Relaxed structures: Fm-3m SrF2(111) on P63/mmc Sc2O2S(0001)

3 cells of SrF2(111) on 4 of Sc2O2S(0001), with [11-2] along [11-20]; the film is strained by −0.2% and −0.2% in the plane and +0.3% along its normal. The learned potential PET-MAD placed the film on the substrate, for up to three pairs of terminations. DFT then relaxed up to 6 Å on each side of the interface, with the rest of the substrate held and the rest of the film rigid, and the same atoms of each slab alone.

The strained slab of Fm-3m SrF2(111) alone (36 F and 18 Sr atoms), relaxed in r2SCAN+rVV10:
54
Lattice="7.0548 0 0 -3.5274 6.1096 0 0 0 32" pbc="T T F"
F 5.758 0.801 6.835
F 2.232 2.835 6.837
F -1.296 4.873 6.835
Sr 1.054 0.8 7.659
Sr 4.581 2.836 7.658
Sr 1.054 4.874 7.659
F 3.406 0.797 8.503
F -0.122 2.836 8.502
F 3.404 4.872 8.503
F 1.053 0.799 10.137
F 4.58 2.835 10.138
F 1.053 4.873 10.138
Sr 3.403 0.798 10.983
Sr -0.125 2.835 10.983
Sr 3.403 4.871 10.983
F 5.754 0.798 11.824
F 2.227 2.834 11.824
F -1.301 4.871 11.824
F 3.404 0.8 13.488
F -0.124 2.837 13.488
F 3.404 4.873 13.488
Sr 5.755 0.8 14.328
Sr 2.228 2.836 14.328
Sr -1.3 4.873 14.328
F 1.051 0.798 15.168
F 4.578 2.834 15.168
F 1.051 4.871 15.168
F 5.755 0.8 16.833
F 2.228 2.837 16.833
F -1.3 4.873 16.833
Sr 1.052 0.8 17.673
Sr 4.579 2.836 17.673
Sr 1.052 4.873 17.673
F 3.402 0.798 18.512
F -0.125 2.834 18.512
F 3.402 4.871 18.512
F 1.052 0.8 20.177
F 4.579 2.837 20.177
F 1.052 4.873 20.177
Sr 3.402 0.8 21.018
Sr -0.126 2.837 21.018
Sr 3.402 4.873 21.018
F 5.755 0.799 21.863
F 2.227 2.835 21.863
F -1.3 4.872 21.863
F 3.406 0.798 23.499
F -0.121 2.834 23.499
F 3.406 4.871 23.499
Sr 5.756 0.797 24.343
Sr 2.229 2.833 24.343
Sr -1.298 4.87 24.343
F 1.054 0.797 25.165
F 4.582 2.833 25.165
F 1.054 4.87 25.165
